Relaxed structures: V2W7

In V2W7, every V atom was replaced by Mo, Hf or Ta. Each began in the structure of V2W7, and the atoms and the lattice relaxed within its symmetry.

V2W7 (P-3m1), relaxed in r2SCAN (VASP):
{"group": "P-3m1", "cell": {"a": 4.427, "c": 8.143}, "sites": [["V", "2d", "1/3", "2/3", 0.2214], ["W", "1a", 0, 0, 0], ["W", "2c", 0, 0, 0.3319], ["W", "2d", "1/3", "2/3", 0.5566], ["W", "2d", "1/3", "2/3", 0.8885]]}

V2W7 (P-3m1), relaxed in PBEsol (GPAW):
{"group": "P-3m1", "cell": {"a": 4.402, "c": 8.096}, "sites": [["V", "2d", "1/3", "2/3", 0.2215], ["W", "1a", 0, 0, 0], ["W", "2c", 0, 0, 0.3318], ["W", "2d", "1/3", "2/3", 0.5565], ["W", "2d", "1/3", "2/3", 0.8885]]}

Mo2W7 (P-3m1), relaxed in PBEsol (GPAW):
{"group": "P-3m1", "cell": {"a": 4.457, "c": 8.16}, "sites": [["Mo", "2d", "1/3", "2/3", 0.2219], ["W", "1a", 0, 0, 0], ["W", "2c", 0, 0, 0.3332], ["W", "2d", "1/3", "2/3", 0.5554], ["W", "2d", "1/3", "2/3", 0.8886]]}

Hf2W7 (P-3m1), relaxed in PBEsol (GPAW):
{"group": "P-3m1", "cell": {"a": 4.53, "c": 8.336}, "sites": [["Hf", "2d", "1/3", "2/3", 0.2214], ["W", "1a", 0, 0, 0], ["W", "2c", 0, 0, 0.34], ["W", "2d", "1/3", "2/3", 0.562], ["W", "2d", "1/3", "2/3", 0.8871]]}

Ta2W7 (P-3m1), relaxed in PBEsol (GPAW):
{"group": "P-3m1", "cell": {"a": 4.49, "c": 8.27}, "sites": [["Ta", "2d", "1/3", "2/3", 0.2221], ["W", "1a", 0, 0, 0], ["W", "2c", 0, 0, 0.3362], ["W", "2d", "1/3", "2/3", 0.5587], ["W", "2d", "1/3", "2/3", 0.8882]]}

Ta2W7 (P-3m1), held on the lattice of V2W7, relaxed in r2SCAN (VASP):
{"group": "P-3m1", "cell": {"a": 4.427, "c": 8.143}, "sites": [["Ta", "2d", "1/3", "2/3", 0.222], ["W", "1a", 0, 0, 0], ["W", "2c", 0, 0, 0.3359], ["W", "2d", "1/3", "2/3", 0.5585], ["W", "2d", "1/3", "2/3", 0.8882]]}

Ta2W7 (P-3m1), held on the lattice of V2W7, relaxed in PBEsol (GPAW):
{"group": "P-3m1", "cell": {"a": 4.402, "c": 8.096}, "sites": [["Ta", "2d", "1/3", "2/3", 0.2221], ["W", "1a", 0, 0, 0], ["W", "2c", 0, 0, 0.3357], ["W", "2d", "1/3", "2/3", 0.5581], ["W", "2d", "1/3", "2/3", 0.8882]]}
